Relaxed structures: I-42m Cu2WS4(001) on P-4m2 AlInAs2(001) [zincblende (100)]

5 cells of Cu2WS4(001) on 8 of AlInAs2(001), with [120] along [110]; the film is strained by −3.0% and −3.0% in the plane and +3.9% along its normal. The learned potential PET-MAD placed the film on the substrate, for up to three pairs of terminations. DFT then relaxed up to 6 Å on each side of the interface, with the rest of the substrate held and the rest of the film rigid, and the same atoms of each slab alone.

The interface (32 Al, 64 As, 40 Cu, 32 In, 80 S and 20 W atoms), relaxed in r2SCAN+rVV10:
268
Lattice="8.2796 8.2796 0 -8.2796 8.2796 0 0 0 56" pbc="T T F"
In -0.003 0.006 6.774
In -4.143 4.146 6.774
In 4.137 4.146 6.774
In -0.003 8.286 6.774
As 0 2.473 6.974
As 0.002 5.818 6.974
As -4.14 6.612 6.974
As 4.139 6.612 6.974
As -4.138 9.958 6.974
As 4.142 9.958 6.974
As 0 10.752 6.974
As 0.002 14.098 6.974
Al -2.069 6.206 8.401
Al 2.068 6.207 8.403
Al -6.209 10.346 8.401
Al -2.072 10.347 8.403
Al 2.07 10.346 8.401
Al 6.207 10.347 8.403
Al -2.069 14.486 8.401
Al 2.068 14.487 8.403
As -2.086 4.137 9.776
As 2.087 4.136 9.775
As -6.225 8.277 9.776
As -2.053 8.275 9.775
As 2.054 8.277 9.776
As 6.227 8.275 9.775
As -2.085 12.417 9.776
As 2.087 12.415 9.775
In 0 0 11.373
In -4.14 4.14 11.373
In 0 4.14 11.373
In 4.14 4.14 11.373
In -4.14 8.28 11.373
In 0 8.28 11.373
In 4.14 8.28 11.373
In 0 12.419 11.373
As 0 2.07 12.974
As -4.14 6.21 12.974
As 0 6.21 12.974
As 4.14 6.21 12.974
As -4.14 10.35 12.974
As 0 10.35 12.974
As 4.14 10.35 12.974
As 0 14.489 12.974
Al -2.07 2.07 14.322
Al 2.07 2.07 14.322
Al -6.21 6.21 14.322
Al -2.07 6.21 14.322
Al 2.07 6.21 14.322
Al 6.21 6.21 14.322
Al -2.07 10.35 14.322
Al 2.07 10.349 14.322
As -2.07 4.14 15.67
As 2.07 4.14 15.67
As -6.21 8.28 15.67
As -2.07 8.28 15.67
As 2.07 8.28 15.67
As 6.21 8.28 15.67
As -2.07 12.419 15.67
As 2.07 12.419 15.67
In 0 0 17.271
In -4.14 4.14 17.271
In 0 4.14 17.271
In 4.14 4.14 17.271
In -4.14 8.28 17.271
In 0 8.28 17.271
In 4.14 8.28 17.271
In 0 12.419 17.271
As 0 2.07 18.872
As -4.14 6.21 18.872
As 0 6.21 18.872
As 4.14 6.21 18.872
As -4.14 10.35 18.872
As 0 10.35 18.872
As 4.14 10.35 18.872
As 0 14.489 18.872
Al -2.07 2.07 20.22
Al 2.07 2.07 20.22
Al -6.21 6.21 20.22
Al -2.07 6.21 20.22
Al 2.07 6.21 20.22
Al 6.21 6.21 20.22
Al -2.07 10.35 20.22
Al 2.07 10.349 20.22
As -2.07 4.14 21.568
As 2.07 4.14 21.568
As -6.21 8.28 21.568
As -2.07 8.28 21.568
As 2.07 8.28 21.568
As 6.21 8.28 21.568
As -2.07 12.419 21.568
As 2.07 12.419 21.568
In 0 0 23.169
In -4.14 4.14 23.169
In 0 4.14 23.169
In 4.14 4.14 23.169
In -4.14 8.28 23.169
In 0 8.28 23.169
In 4.14 8.28 23.169
In 0 12.419 23.169
As 0.009 2.076 24.765
As -4.146 6.219 24.766
As 0.007 6.2 24.767
As 4.137 6.217 24.771
As -4.146 10.344 24.766
As 4.132 10.341 24.76
As 0.008 10.358 24.759
As 0 14.482 24.773
Al -6.211 6.223 26.143
Al -2.07 6.207 26.117
Al 2.071 6.203 26.146
Al 6.207 6.209 26.135
Al -6.208 10.348 26.147
Al 6.207 10.344 26.104
Al -2.065 10.351 26.107
Al 2.07 10.354 26.137
As -2.433 4.126 27.515
As -1.705 8.286 27.517
As 1.644 8.28 27.543
As 6.549 8.29 27.545
As -2.411 12.407 27.544
As 2.497 12.429 27.544
As 2.475 4.142 27.568
As -6.612 8.279 27.578
In 0.016 4.052 28.001
In -4.153 8.364 28.003
In 0.049 12.357 28.049
In 4.09 8.356 28.056
S 0.355 2.88 30.708
S 2.124 6.334 30.744
S 3.759 9.506 30.745
S -4.48 9.625 30.702
S 2.027 14.445 30.741
S -2.877 4.675 30.785
S -1.247 7.834 30.791
S 7.082 7.93 30.796
S 0.39 11.269 30.754
S -2.927 12.854 30.796
Cu 2.078 2.108 31.982
Cu 2.079 10.391 32.019
W -0.405 1.27 32.093
Cu -1.248 3.759 32.083
Cu -4.563 5.44 32.102
Cu 3.704 5.427 32.121
W -2.064 6.253 32.141
Cu 0.436 7.061 32.106
W 2.913 7.911 32.103
Cu -2.881 8.746 32.084
Cu 5.403 8.701 32.127
W -3.723 11.233 32.09
Cu -1.252 12.083 32.133
W 1.24 12.869 32.103
Cu 0.452 15.356 32.119
S -1.998 2.077 33.427
S 2.906 3.715 33.383
S -0.442 5.423 33.435
S -3.688 7.08 33.433
S 1.298 8.738 33.39
S -7.034 8.787 33.385
S -2.135 10.428 33.43
S 2.858 12.044 33.388
S 4.492 7.099 33.454
S -0.336 13.685 33.454
S 0.449 2.996 36.005
S -2.92 4.546 36.009
S 2.047 6.202 36.009
S -6.175 6.308 36.005
S 7.015 7.858 36.009
S -1.207 7.963 36.005
S -4.576 9.514 36.009
S 3.761 9.62 36.005
S 0.392 11.17 36.009
S -2.863 12.931 36.005
Cu 2.076 2.112 37.339
Cu -1.236 3.77 37.334
W 1.248 4.596 37.337
Cu -4.548 5.424 37.339
Cu 3.732 5.426 37.334
W 6.216 6.252 37.337
Cu 0.42 7.08 37.339
W -5.375 7.908 37.337
Cu -2.892 8.738 37.334
Cu 5.387 8.736 37.339
W -0.408 9.564 37.337
Cu 2.076 10.394 37.334
W 4.56 11.22 37.337
Cu -1.236 12.048 37.339
Cu 0.42 15.362 37.334
S -2.118 2.14 38.666
S 2.85 3.796 38.666
S -0.355 5.394 38.668
S 4.612 7.049 38.668
S -3.774 7.108 38.666
S -6.979 8.705 38.668
S 1.194 8.764 38.666
S -2.011 10.361 38.668
S 2.957 12.017 38.668
S -0.462 13.732 38.666
S 0.392 2.89 41.257
S -2.863 4.652 41.253
S 2.105 6.308 41.253
S -1.264 7.858 41.257
S 7.073 7.963 41.253
S 3.703 9.514 41.257
S -4.519 9.62 41.253
S 0.449 11.275 41.253
S -2.92 12.826 41.257
S 2.048 14.482 41.257
W -0.408 1.284 42.585
Cu 2.076 2.114 42.582
Cu -1.236 3.768 42.586
Cu -4.548 5.426 42.582
Cu 3.732 5.424 42.586
W -2.064 6.252 42.585
Cu 0.42 7.082 42.582
W 2.904 7.908 42.585
Cu -2.892 8.736 42.586
Cu 5.388 8.738 42.582
Cu 2.076 10.392 42.586
W -3.719 11.22 42.585
Cu -1.236 12.05 42.582
W 1.248 12.876 42.585
Cu 0.42 15.36 42.586
S -2.011 2.082 43.916
S 2.957 3.738 43.916
S -0.462 5.452 43.914
S -3.667 7.049 43.916
S 4.506 7.108 43.914
S 1.301 8.705 43.916
S -7.085 8.764 43.914
S -2.118 10.42 43.914
S 2.85 12.076 43.914
S -0.355 13.673 43.916
S 0.445 2.996 46.544
S -2.923 4.54 46.537
S 2.045 6.196 46.537
S -6.179 6.308 46.544
S 7.013 7.852 46.537
S -1.211 7.964 46.544
S -4.579 9.508 46.537
S 3.757 9.62 46.544
S 0.389 11.164 46.537
S -2.867 12.931 46.544
Cu 2.081 2.116 47.863
Cu -1.24 3.777 47.862
W 1.245 4.598 47.878
Cu -4.543 5.428 47.863
Cu 3.728 5.433 47.862
W 6.213 6.254 47.878
Cu 0.425 7.084 47.863
W -5.378 7.91 47.878
Cu -2.896 8.745 47.862
Cu 5.393 8.74 47.863
W -0.411 9.566 47.878
Cu 2.072 10.401 47.862
W 4.557 11.221 47.878
Cu -1.231 12.052 47.863
Cu 0.416 15.369 47.862
S -2.115 2.14 49.2
S 2.853 3.796 49.2
S -0.362 5.403 49.202
S -3.771 7.108 49.2
S 4.606 7.058 49.202
S -6.985 8.714 49.202
S 1.197 8.764 49.2
S -2.018 10.37 49.202
S 2.95 12.026 49.202
S -0.459 13.732 49.2

The strained slab of I-42m Cu2WS4(001) alone (40 Cu, 80 S and 20 W atoms), relaxed in r2SCAN+rVV10:
140
Lattice="8.2796 8.2796 0 -8.2796 8.2796 0 0 0 32" pbc="T T F"
S 0.397 2.9 6.792
S -2.867 4.647 6.79
S 2.101 6.303 6.794
S -1.258 7.866 6.788
S 7.067 7.96 6.793
S 3.711 9.522 6.791
S -4.524 9.619 6.788
S 0.444 11.273 6.789
S -2.914 12.838 6.794
S 2.053 14.492 6.79
W -0.407 1.29 8.111
Cu 2.077 2.117 8.122
Cu -1.235 3.774 8.123
Cu -4.547 5.43 8.121
Cu 3.733 5.431 8.127
W -2.063 6.258 8.108
Cu 0.42 7.086 8.122
W 2.904 7.914 8.111
Cu -2.891 8.742 8.117
Cu 5.388 8.742 8.126
Cu 2.077 10.398 8.118
W -3.719 11.226 8.11
Cu -1.234 12.053 8.123
W 1.249 12.882 8.109
Cu 0.421 15.366 8.123
S -2.008 2.091 9.448
S 2.96 3.745 9.447
S -0.463 5.459 9.446
S -3.665 7.06 9.442
S 4.504 7.115 9.45
S 1.302 8.716 9.444
S -7.085 8.769 9.446
S -2.117 10.423 9.444
S 2.851 12.081 9.443
S -0.351 13.681 9.447
S 0.45 2.999 12.049
S -6.174 6.311 12.049
S -1.206 7.967 12.049
S 3.762 9.623 12.049
S -2.862 12.934 12.049
S -2.919 4.55 12.052
S 2.049 6.205 12.052
S 7.016 7.861 12.052
S -4.575 9.517 12.052
S 0.393 11.173 12.052
Cu 2.077 2.115 13.382
Cu -1.235 3.773 13.378
W 1.249 4.599 13.38
Cu -4.547 5.427 13.382
Cu 3.733 5.429 13.378
W 6.217 6.255 13.38
Cu 0.421 7.083 13.382
W -5.374 7.911 13.38
Cu -2.891 8.741 13.378
Cu 5.389 8.739 13.382
W -0.407 9.567 13.38
Cu 2.077 10.397 13.378
W 4.561 11.223 13.38
Cu -1.235 12.051 13.382
Cu 0.421 15.365 13.378
S -2.117 2.143 14.709
S 2.851 3.799 14.709
S -0.354 5.397 14.711
S -3.772 7.111 14.709
S 4.614 7.053 14.711
S -6.978 8.709 14.711
S 1.195 8.767 14.709
S -2.01 10.364 14.711
S 2.958 12.02 14.711
S -0.46 13.735 14.709
S 0.393 2.894 17.3
S -2.862 4.655 17.296
S 2.106 6.311 17.296
S -1.263 7.861 17.3
S 7.074 7.967 17.296
S 3.704 9.517 17.3
S -4.518 9.623 17.296
S 0.45 11.279 17.296
S -2.919 12.829 17.3
S 2.049 14.485 17.3
W -0.407 1.288 18.628
Cu 2.077 2.117 18.625
Cu -1.235 3.771 18.63
Cu -4.546 5.429 18.625
Cu 3.733 5.427 18.63
W -2.062 6.255 18.628
Cu 0.421 7.085 18.625
W 2.905 7.911 18.628
Cu -2.891 8.739 18.63
Cu 5.389 8.741 18.625
Cu 2.077 10.395 18.63
W -3.718 11.223 18.628
Cu -1.235 12.053 18.625
W 1.249 12.879 18.628
Cu 0.421 15.363 18.63
S -2.01 2.085 19.959
S 2.958 3.741 19.959
S -0.461 5.455 19.957
S -3.666 7.053 19.959
S 4.507 7.111 19.957
S 1.302 8.709 19.959
S -7.084 8.767 19.957
S -2.117 10.423 19.957
S 2.851 12.079 19.957
S -0.354 13.676 19.959
S 0.446 2.999 22.587
S -2.922 4.544 22.58
S 2.046 6.2 22.58
S -6.178 6.311 22.587
S 7.014 7.856 22.58
S -1.21 7.967 22.587
S -4.578 9.511 22.58
S 3.758 9.623 22.587
S 0.39 11.167 22.58
S -2.866 12.935 22.587
Cu 2.082 2.119 23.906
Cu -1.239 3.78 23.905
W 1.246 4.601 23.921
Cu -4.542 5.431 23.906
Cu 3.729 5.436 23.905
W 6.214 6.257 23.921
Cu 0.426 7.087 23.906
W -5.377 7.913 23.921
Cu -2.895 8.748 23.905
Cu 5.394 8.743 23.906
W -0.409 9.569 23.921
Cu 2.073 10.404 23.905
W 4.558 11.225 23.921
Cu -1.23 12.055 23.906
Cu 0.417 15.372 23.905
S -2.114 2.143 25.243
S 2.854 3.799 25.243
S -0.36 5.406 25.246
S -3.77 7.111 25.243
S 4.607 7.062 25.246
S -6.984 8.718 25.246
S 1.198 8.767 25.243
S -2.017 10.373 25.246
S 2.951 12.03 25.246
S -0.458 13.735 25.243
